Relaxed structures: P63mc CdS(10-10) on P-6m2 InSe(0001)

1 cell of CdS(10-10) on 2 of InSe(0001), with [1-210] along [11-20]; the film is strained by +3.1% and −3.0% in the plane and +0.3% along its normal. The learned potential PET-MAD placed the film on the substrate, for up to three pairs of terminations. DFT then relaxed up to 6 Å on each side of the interface, with the rest of the substrate held and the rest of the film rigid, and the same atoms of each slab alone.

The strained slab of P63mc CdS(10-10) alone (12 Cd and 12 S atoms), relaxed in r2SCAN+rVV10:
24
Lattice="4.026 0 0 0 6.9732 0 0 0 33.6" pbc="T T F"
S 2.004 5.434 7.034
Cd 2.01 0.738 7.806
Cd 4.018 4.673 8.302
S 4.022 2.069 8.45
S 4.019 5.601 10.736
Cd 4.02 1.175 10.853
S 2.007 2.158 12.018
Cd 2.006 4.728 12.001
Cd 2.007 1.243 14.384
S 2.006 5.644 14.368
S 4.02 2.158 15.624
Cd 4.019 4.728 15.607
Cd 4.02 1.243 17.99
S 4.019 5.644 17.974
S 2.007 2.158 19.23
Cd 2.006 4.728 19.212
Cd 2.007 1.243 21.596
S 2.006 5.644 21.58
Cd 4.019 4.663 22.743
S 4.02 2.115 22.865
S 4.019 5.547 25.149
Cd 4.023 1.182 25.293
Cd 2.005 4.21 25.795
S 2.01 1.934 26.566
